Relaxed surfaces of CrTa3Se6 (P6322)

Miller indices refer to the conventional cell with roughly a = 6.0 Å, c = 13.0 Å. A slab's termination, or an adsorbate's site, needn't be the most stable one. Unless it was free, the lattice is the bulk crystal's, which may come from another functional.

A (0001) slab with NH2 added as an adsorbate (Cr4H2NSe24Ta12, net moment 12.5 μB), relaxed in r2SCAN with the first 27 atoms held:
43
Lattice="6.0057 0 0 0.0006 10.4025 0 0 0 27.848" pbc="T T F"
Cr 5.98 6.937 6.425
Se 1.999 0.02 7.792
Se 5.006 1.734 7.818
Se 2.004 3.451 7.792
Se 4.978 5.127 7.813
Se 2.071 6.931 7.781
Se 4.977 8.745 7.812
Ta 0.038 0.026 9.477
Ta 2.992 1.736 9.472
Ta 0.042 3.437 9.468
Ta 2.969 5.177 9.473
Ta 0.014 6.936 9.464
Ta 2.962 8.694 9.46
Se 4.991 1.715 11.139
Se 4.993 5.212 11.101
Se 1.99 6.912 11.122
Se 5.022 8.673 11.098
Se 1.997 0.033 11.156
Se 2.038 3.462 11.159
Cr 5.995 3.468 12.678
Cr 3.015 8.669 12.669
Se 4.016 0.01 14.246
Se 1.014 1.711 14.226
Se 3.988 3.472 14.249
Se 1.006 5.234 14.191
Se 4.019 6.917 14.208
Se 0.966 8.663 14.188
Ta 2.99 1.736 15.894
Ta 0.042 3.488 15.891
Ta 2.968 5.226 15.877
Ta 0.008 6.939 15.879
Ta 2.961 8.643 15.882
Ta 0.034 10.379 15.878
Se 4.029 3.522 17.53
Se 4.002 6.938 17.534
Se 4.016 10.357 17.539
Se 0.953 1.722 17.564
Se 1.001 5.221 17.557
Se 0.997 8.653 17.557
Cr 3.015 1.727 18.989
N 2.866 2.304 20.741
H 3.369 3.094 21.128
H 2.126 2.054 21.386

A (0001) slab with NH2 added as an adsorbate (Cr4H2NSe24Ta12, net moment 12.7 μB), relaxed in r2SCAN with the first 27 atoms held:
43
Lattice="6.0057 0 0 0.0006 10.4025 0 0 0 27.848" pbc="T T F"
Cr 5.98 6.937 6.425
Se 1.999 0.02 7.792
Se 5.006 1.734 7.818
Se 2.004 3.451 7.792
Se 4.978 5.127 7.813
Se 2.071 6.931 7.781
Se 4.977 8.745 7.812
Ta 0.038 0.026 9.477
Ta 2.992 1.736 9.472
Ta 0.042 3.437 9.468
Ta 2.969 5.177 9.473
Ta 0.014 6.936 9.464
Ta 2.962 8.694 9.46
Se 4.991 1.715 11.139
Se 4.993 5.212 11.101
Se 1.99 6.912 11.122
Se 5.022 8.673 11.098
Se 1.997 0.033 11.156
Se 2.038 3.462 11.159
Cr 5.995 3.468 12.678
Cr 3.015 8.669 12.669
Se 4.016 0.01 14.246
Se 1.014 1.711 14.226
Se 3.988 3.472 14.249
Se 1.006 5.234 14.191
Se 4.019 6.917 14.208
Se 0.966 8.663 14.188
Ta 3.006 1.727 15.879
Ta 0.031 3.484 15.884
Ta 2.978 5.23 15.874
Ta 0.005 6.937 15.873
Ta 2.974 8.651 15.887
Ta 0.013 10.383 15.876
Se 4 3.489 17.535
Se 0.996 5.219 17.547
Se 4.005 6.941 17.534
Se 0.992 8.656 17.547
Se 1.014 1.718 17.554
Se 4.013 10.387 17.552
Cr 5.08 1.92 19.192
N 4.639 1.439 20.93
H 4.107 0.608 21.165
H 4.791 1.964 21.783
